Relaxed surfaces of ScMg3O4 (Pm-3m)

Miller indices refer to the conventional cell with roughly a = 4.3 Å. A slab's termination, or an adsorbate's site, needn't be the most stable one. Unless it was free, the lattice is the bulk crystal's, which may come from another functional.

A (100) slab (9 Mg, 12 O and 3 Sc atoms), relaxed in r2SCAN with the first 8 atoms held:
24
Lattice="4.3192 0 0 0 4.3192 0 0 0 25.6981" pbc="T T F"
O 0 0 11.769
Mg 2.16 0 11.769
Mg 0 2.16 11.769
O 2.16 2.16 11.769
Sc 0 0 13.929
O 2.16 0 13.929
O 0 2.16 13.929
Mg 2.16 2.16 13.929
Mg 2.16 0 7.175
Mg 0 2.16 7.175
O 0 0 7.505
O 2.16 2.16 7.528
Sc 0 0 9.534
Mg 2.16 2.16 9.545
O 2.16 0 9.709
O 0 2.16 9.709
O 0 0 16.026
O 2.16 2.16 16.011
Mg 2.16 0 16.126
Mg 0 2.16 16.126
O 2.16 0 18.14
O 0 2.16 18.14
Mg 2.16 2.16 18.299
Sc 0 0 18.563

A (211) slab (18 Mg, 24 O and 6 Sc atoms), relaxed in r2SCAN:
48
Lattice="6.1083 0 0 0 7.4811 0 0 0 25.4799" pbc="T T F"
Mg 4.518 2.352 7.486
O 1.551 6.046 7.597
Mg 1.576 0.439 7.935
Sc 2.966 5.007 8.306
O 6.011 1.311 8.41
Mg 6.081 5.15 8.356
O 3.203 1.27 8.496
Mg 4.623 7.462 9.178
O 4.602 3.668 9.402
O 1.54 3.798 9.384
Sc 0.072 2.488 10.004
Mg 3.043 2.496 10.079
O 3.122 6.139 10.209
O 6.005 6.172 10.238
O 4.597 1.218 11.034
Mg 4.577 4.943 11.01
Mg 1.487 5.046 10.975
O 1.542 1.326 11.095
Sc 3.009 7.48 11.747
Mg 0.006 7.48 11.809
O 3.062 3.739 11.918
O 0.009 3.75 11.927
Mg 4.594 2.463 12.726
O 1.508 6.249 12.699
Mg 1.54 2.525 12.754
O 4.562 6.22 12.781
O 0.008 1.249 13.562
O 3.064 1.237 13.553
Mg 3.06 4.988 13.671
Sc 6.063 4.989 13.732
O 4.596 3.661 14.385
O 1.542 3.77 14.446
Mg 1.523 0.045 14.47
Mg 4.541 7.423 14.505
O 2.951 6.296 15.242
O 0.068 6.33 15.27
Mg 6.097 2.492 15.4
Sc 3.126 2.499 15.476
O 4.594 1.189 16.096
O 1.548 1.32 16.078
Mg 1.569 5.007 16.302
O 0.149 3.717 16.984
O 2.957 3.677 17.07
Mg 3.027 7.319 17.124
Sc 6.02 7.462 17.174
Mg 4.63 4.549 17.545
O 4.605 6.423 17.883
Mg 1.464 2.635 17.994

A (310) slab (24 Mg, 32 O and 8 Sc atoms), relaxed in r2SCAN with the first 20 atoms held:
64
Lattice="4.3192 0 0 0 13.6586 0 0 0 25.8269" pbc="T T F"
O 0 2.049 11.548
Mg 2.16 2.049 11.548
O 0 8.878 11.548
Mg 2.16 8.878 11.548
Mg 0 0 12.231
O 2.16 0 12.231
Sc 0 6.829 12.231
O 2.16 6.829 12.231
O 0 4.781 12.913
Mg 2.16 4.781 12.913
O 0 11.61 12.913
Mg 2.16 11.61 12.913
Sc 0 2.732 13.596
O 2.16 2.732 13.596
Mg 0 9.561 13.596
O 2.16 9.561 13.596
O 0 0.683 14.279
Mg 2.16 0.683 14.279
O 0 7.512 14.279
Mg 2.16 7.512 14.279
Mg 2.16 0.328 7.187
O 0 0.365 7.586
Sc 0 5.391 7.924
Mg 0 12.148 8.145
O 2.16 5.267 8.23
O 2.16 12.165 8.273
Mg 2.16 10.169 8.777
Mg 2.16 3.423 8.911
O 0 10.276 8.909
O 0 3.418 9.004
Mg 0 8.171 9.085
Sc 0 1.363 9.28
O 2.16 1.37 9.58
O 2.16 8.324 9.632
Mg 2.16 6.3 9.965
Mg 2.16 12.976 10.174
O 0 6.096 10.257
O 0 12.983 10.268
Mg 0 4.126 10.869
Sc 0 10.88 10.86
O 2.16 4.046 10.974
O 2.16 10.954 10.953
O 2.16 12.313 14.825
O 2.16 5.467 14.886
Mg 0 5.466 14.977
Sc 0 12.296 15.061
O 0 3.453 15.513
O 0 10.213 15.56
Mg 2.16 3.428 15.719
Mg 2.16 10.243 15.823
O 2.16 8.126 16.224
O 2.16 1.418 16.278
Mg 0 1.419 16.513
Sc 0 8.258 16.571
O 0 6.175 16.899
Mg 2.16 6.178 16.923
O 0 13.049 16.887
Mg 2.16 13.112 17.251
O 2.16 11.199 17.537
O 2.16 4.263 17.6
Mg 0 11.038 17.931
Sc 0 4.35 18.039
O 0 2.431 18.228
Mg 2.16 2.225 18.534

A (100) slab (6 Mg, 8 O and 2 Sc atoms), relaxed in RPBE with the first 8 atoms held:
16
Lattice="4.4137 0 0 0 4.4137 0 0 0 21.5205" pbc="T T F"
Sc 0 0 6.01
Mg 2.207 2.207 6.211
O 2.207 0 6.305
O 0 2.207 6.305
O 0 0 8.407
Mg 2.207 0 8.407
Mg 0 2.207 8.407
O 2.207 2.207 8.407
O 2.207 0 10.543
O 0 2.207 10.543
Sc 0 0 10.627
Mg 2.207 2.207 10.62
O 0 0 12.699
O 2.207 2.207 12.709
Mg 2.207 0 12.929
Mg 0 2.207 12.929

A (100) slab (6 Mg, 8 O and 2 Sc atoms), relaxed in RPBE with the first 8 atoms held:
16
Lattice="4.4137 0 0 0 4.4137 0 0 0 21.5205" pbc="T T F"
Mg 2.207 0 6.122
Mg 0 2.207 6.122
O 0 0 6.317
O 2.207 2.207 6.296
Sc 0 0 8.407
O 2.207 0 8.407
O 0 2.207 8.407
Mg 2.207 2.207 8.407
O 0 0 10.547
Mg 2.207 0 10.631
Mg 0 2.207 10.631
O 2.207 2.207 10.561
O 2.207 0 12.717
O 0 2.207 12.717
Mg 2.207 2.207 12.812
Sc 0 0 13.082

A (100) slab with O added as an adsorbate (12 Mg, 17 O and 4 Sc atoms), relaxed in RPBE with the first 16 atoms held:
33
Lattice="4.4137 4.4137 0 -4.4137 4.4137 0 0 0 21.5205" pbc="T T F"
Mg 0 2.207 6.122
Mg -2.207 4.414 6.122
Mg 2.207 4.414 6.122
Mg 0 6.621 6.122
O 0 0 6.317
O -2.207 2.207 6.296
O 2.207 2.207 6.296
O 0 4.414 6.317
Sc 0 0 8.407
Mg -2.207 2.207 8.407
O 0 2.207 8.407
Mg 2.207 2.207 8.407
O -2.207 4.414 8.407
Sc 0 4.414 8.407
O 2.207 4.414 8.407
O 0 6.621 8.407
O 0 0 10.504
O -2.207 2.207 10.576
Mg 0 2.16 10.635
O 2.207 2.207 10.576
Mg -2.254 4.414 10.635
O 0 4.414 10.615
Mg 2.254 4.414 10.635
Mg 0 6.668 10.635
Mg -2.206 2.207 12.74
Mg 2.207 2.207 12.74
O 0 2.285 12.721
O -2.129 4.413 12.721
O 2.129 4.413 12.721
O 0 6.542 12.721
Sc 0 4.414 12.827
Sc 0.001 0.001 13.389
O 0.002 0.002 15.101

A (100) slab with O added as an adsorbate (12 Mg, 17 O and 4 Sc atoms), relaxed in RPBE with the first 16 atoms held:
33
Lattice="4.4137 4.4137 0 -4.4137 4.4137 0 0 0 21.5205" pbc="T T F"
Sc 0 0 6.01
Sc 0 4.414 6.01
Mg -2.207 2.207 6.211
Mg 2.207 2.207 6.211
O 0 2.207 6.305
O -2.207 4.414 6.305
O 2.207 4.414 6.305
O 0 6.621 6.305
O 0 0 8.407
O -2.207 2.207 8.407
Mg 0 2.207 8.407
O 2.207 2.207 8.407
Mg -2.207 4.414 8.407
O 0 4.414 8.407
Mg 2.207 4.414 8.407
Mg 0 6.621 8.407
O -2.205 4.421 10.437
O -0.024 2.203 10.536
O 2.187 4.417 10.461
O 0.05 6.629 10.546
Mg 2.235 2.284 10.649
Sc -0.084 4.368 10.696
Mg 2.195 6.509 10.699
Sc -4.343 4.461 10.818
O 2.485 2.507 12.641
O -4.016 4.272 12.75
O -0.282 4.537 12.658
Mg 0.033 6.649 12.783
O 2.001 6.148 12.953
Mg 1.606 4.138 13.424
Mg 1.319 1.32 13.638
Mg -1.077 2.965 13.64
O 0.547 2.764 14.627

A (100) slab with Cl added as an adsorbate (1 Cl, 12 Mg, 16 O and 4 Sc atoms), relaxed in RPBE with the first 16 atoms held:
33
Lattice="4.4137 4.4137 0 -4.4137 4.4137 0 0 0 21.5205" pbc="T T F"
Mg 0 2.207 6.122
Mg -2.207 4.414 6.122
Mg 2.207 4.414 6.122
Mg 0 6.621 6.122
O 0 0 6.317
O -2.207 2.207 6.296
O 2.207 2.207 6.296
O 0 4.414 6.317
Sc 0 0 8.407
Mg -2.207 2.207 8.407
O 0 2.207 8.407
Mg 2.207 2.207 8.407
O -2.207 4.414 8.407
Sc 0 4.414 8.407
O 2.207 4.414 8.407
O 0 6.621 8.407
O 0 0 10.578
O -2.207 2.207 10.561
Mg 0 2.185 10.615
O 2.207 2.207 10.561
Mg -2.229 4.414 10.615
O 0 4.414 10.61
Mg 2.229 4.414 10.615
Mg 0 6.643 10.615
Mg -2.207 2.207 12.741
O 0 2.219 12.707
Mg 2.207 2.207 12.741
O -2.194 4.414 12.707
O 2.194 4.414 12.707
O 0 6.608 12.707
Sc 0 4.414 12.864
Sc 0 0 13.122
Cl -0.001 0.002 15.469

A (100) slab with Cl added as an adsorbate (1 Cl, 12 Mg, 16 O and 4 Sc atoms), relaxed in RPBE with the first 16 atoms held:
33
Lattice="4.4137 4.4137 0 -4.4137 4.4137 0 0 0 21.5205" pbc="T T F"
Sc 0 0 6.01
Sc 0 4.414 6.01
Mg -2.207 2.207 6.211
Mg 2.207 2.207 6.211
O 0 2.207 6.305
O -2.207 4.414 6.305
O 2.207 4.414 6.305
O 0 6.621 6.305
O 0 0 8.407
O -2.207 2.207 8.407
Mg 0 2.207 8.407
O 2.207 2.207 8.407
Mg -2.207 4.414 8.407
O 0 4.414 8.407
Mg 2.207 4.414 8.407
Mg 0 6.621 8.407
O 0.004 2.205 10.521
O -2.209 4.418 10.521
Mg -2.203 2.211 10.598
Mg 2.195 2.195 10.644
Sc -0.024 4.39 10.611
O 2.22 4.398 10.556
O -0.015 6.633 10.556
Sc 0.03 0.03 10.654
O 0.051 4.465 12.634
O 2.163 6.577 12.633
O 2.213 2.213 12.779
Mg 2.199 4.424 12.795
O 4.412 4.412 12.762
Mg 0.01 6.613 12.795
Mg -0.06 2.262 13.143
Mg -2.151 4.353 13.143
Cl -1.076 3.338 15.206

A (100) slab (12 Mg, 16 O and 4 Sc atoms), relaxed in RPBE with the first 16 atoms held:
32
Lattice="4.4137 4.4137 0 -4.4137 4.4137 0 0 0 21.5205" pbc="T T F"
Mg 0 2.207 6.122
Mg -2.207 4.414 6.122
Mg 2.207 4.414 6.122
Mg 0 6.621 6.122
O 0 0 6.317
O -2.207 2.207 6.296
O 2.207 2.207 6.296
O 0 4.414 6.317
Sc 0 0 8.407
Mg -2.207 2.207 8.407
O 0 2.207 8.407
Mg 2.207 2.207 8.407
O -2.207 4.414 8.407
Sc 0 4.414 8.407
O 2.207 4.414 8.407
O 0 6.621 8.407
O 0 0 10.55
O -2.207 2.207 10.562
Mg 0 2.206 10.631
O 2.207 2.207 10.562
Mg -2.208 4.414 10.631
O 0 4.414 10.554
Mg 2.208 4.414 10.631
Mg 0 6.621 10.631
O 0 2.207 12.712
O -2.207 4.414 12.712
O 2.207 4.414 12.712
O 0 6.621 12.712
Mg -2.207 2.207 12.808
Mg 2.207 2.207 12.808
Sc 0 0 13.075
Sc 0 4.414 13.07
